Relaxed structures from a DFT study of an interstitial O2 molecule in amorphous Ga2O3

They can include metastable forms and reference structures, such as a clean host or a free molecule. Learned potentials proposed many of the starting structures, and made any amorphous part.

A periodic cell (Ga72O110, charge -2), relaxed in HSE06:
182
Lattice="12.8654 0 0 0 12.8654 0 0 0 12.8654" pbc="T T T"
O 9.22 7.43 0.025
O 2.181 9.548 0.045
O 4.961 11.255 0.134
O 0.009 12.058 0.113
Ga 10.652 6.341 0.252
O 6.379 7.139 0.298
Ga 5.758 4.293 0.38
O 10.288 4.49 0.363
O 12.112 9.195 0.43
O 3.409 1.008 0.547
Ga 6.779 11.149 0.492
O 1.706 6.28 0.579
Ga 6.974 1.38 0.76
Ga 7.915 6.521 0.95
Ga 11.301 11.202 0.892
Ga 1.906 2.075 1.005
Ga 2.057 8.025 1.016
O 2.531 3.856 1.069
Ga 5.181 8.125 1.219
O 9.849 9.913 1.317
O 8.293 2.435 1.419
O 12.681 4.172 1.351
Ga 4.291 12.471 1.362
Ga 11.428 1.506 1.661
O 10.563 12.756 1.788
O 5.845 0.529 1.974
O 0.395 1.489 2.002
Ga 1.383 5.145 2.021
O 11.048 6.472 2.034
O 3.578 7.716 1.995
O 5.881 9.515 2.113
O 5.417 4.069 2.199
O 7.591 11.394 2.161
Ga 12.046 8.917 2.292
O 8.281 5.613 2.512
O 0.976 8.364 2.541
Ga 8.532 9.87 2.596
O 10.661 2.816 2.692
Ga 11.502 4.649 2.718
O 8.272 8.081 2.729
O 12.16 10.772 2.686
O 3.657 11.561 2.785
O 2.659 2.242 3.034
Ga 3.764 3.719 3.007
O 5.784 6.707 3.06
Ga 6.752 4.899 3.3
O 2.95 5.364 3.265
Ga 8.999 2.481 3.53
O 0.28 5.329 3.543
Ga 9.868 6.886 3.474
Ga 9.893 12.374 3.488
Ga 6.77 12.704 3.463
O 8.483 0.659 3.693
Ga 1.041 1.734 3.718
Ga 4.036 6.899 3.656
O 11.069 8.401 3.803
Ga 5.251 9.83 3.783
O 7.373 3.246 3.956
Ga 1.89 8.908 4.034
O 9.379 10.696 4.059
O 10.476 5.17 4.18
Ga 7.221 7.383 4.204
O 1.202 0.045 4.326
O 3.735 8.847 4.288
Ga 12.712 11.546 4.302
Ga 2.742 11.929 4.256
O 11.348 0.102 4.463
O 5.977 11.351 4.478
O 1.516 10.55 4.654
O 4.491 3.6 4.809
O 5.865 0.86 4.861
O 12.806 2.521 4.927
O 6.865 5.685 5.044
O 8.957 7.406 5.032
O 6.328 8.765 4.985
Ga 6.09 2.599 5.145
Ga 10.391 9.558 5.148
Ga 0.568 6.078 5.197
O 9.93 2.683 5.301
O 1.584 7.604 5.297
O 4.033 6.555 5.548
Ga 11.322 1.523 5.672
O 11.879 10.556 5.683
Ga 10.576 4.469 5.874
Ga 3.611 4.808 5.925
O 3.616 12.086 5.877
O 1.72 4.704 5.954
Ga 5.529 12.27 6.112
O 11.997 6.247 6.314
Ga 0.66 3.307 6.483
Ga 7.523 4.986 6.583
Ga 3.038 7.769 6.559
O 6.731 3.305 6.675
Ga 6.503 8.983 6.784
O 9.658 9.217 6.773
O 9.291 5.338 6.864
Ga 9.262 7.317 6.879
O 11.793 3.608 7.044
O 1.526 1.85 7.128
O 2.906 9.491 7.25
O 6.332 10.731 7.158
Ga 2.538 11.306 7.162
O 8.983 12.512 7.349
O 11.642 0.801 7.391
Ga 12.403 10.426 7.448
O 7.515 7.63 7.489
O 6.206 0.238 7.598
O 4.147 4.686 7.661
O 0.195 8.71 7.731
O 0.842 11.775 7.668
O 5.096 8.303 7.897
O 2.365 6.934 8.102
Ga 12.081 6.978 8.072
Ga 5.699 3.718 8.21
Ga 7.564 11.79 8.199
O 4.607 2.173 8.273
Ga 2.849 2.353 8.306
O 6.785 5.265 8.268
Ga 10.012 0.694 8.352
O 10.33 7.487 8.437
Ga 0.348 0.743 8.555
O 3.674 11.568 8.604
O 9.795 2.556 8.675
O 11.093 10.632 8.735
Ga 6.171 6.928 8.779
Ga 9.812 9.271 8.835
Ga 4.208 9.708 8.829
Ga 11.485 3.627 8.961
O 2.124 3.863 9.049
O 12.329 5.363 9.037
Ga 1.553 8.397 9.035
Ga 5.917 1.06 9.225
Ga 3.118 5.528 9.152
O 8.145 10.091 9.204
O 2.114 1.039 9.478
O 12.75 2.379 9.513
O 6.747 2.774 9.499
O 7.29 12.763 9.847
Ga 8.514 3.045 9.899
O 4.751 6.184 9.851
O 0.159 7.636 9.974
O 2.866 9.17 10.001
O 10.025 0.004 10.094
Ga 3.208 12.547 10.076
O 12.642 12.713 10.22
O 5.249 10.189 10.342
O 6.722 7.684 10.406
Ga 11.306 11.385 10.447
Ga 6.952 9.511 10.511
O 4.655 0.701 10.63
Ga 1.417 2.914 10.586
O 10.76 3.979 10.728
O 9.399 4.484 10.725
Ga 0.273 5.87 10.666
O 2.181 5.918 10.773
O 10.258 8.921 10.803
O 12.792 10.129 10.863
Ga 8.549 0.24 11.168
O 3.179 3.284 11.377
Ga 12.01 8.509 11.395
O 8.582 2.114 11.527
O 0.431 4.217 11.55
Ga 5.315 6.921 11.513
O 2.655 11.521 11.452
Ga 3.814 9.99 11.731
Ga 12.653 0.682 11.85
Ga 4.202 1.896 11.948
O 11.98 6.69 11.969
O 1.223 1.747 12.118
Ga 1.058 10.77 12.137
O 10.36 11.242 12.073
O 7.627 9.928 12.207
Ga 2.748 4.984 12.309
O 4.425 8.355 12.33
Ga 9.444 9.435 12.41
Ga 11.844 3.699 12.531
O 4.557 5.417 12.483
O 11.437 1.859 12.694
O 5.773 2.509 12.693
O 7.523 12.761 12.666
Ga 8.778 3.504 12.817
O 7.47 4.812 12.856
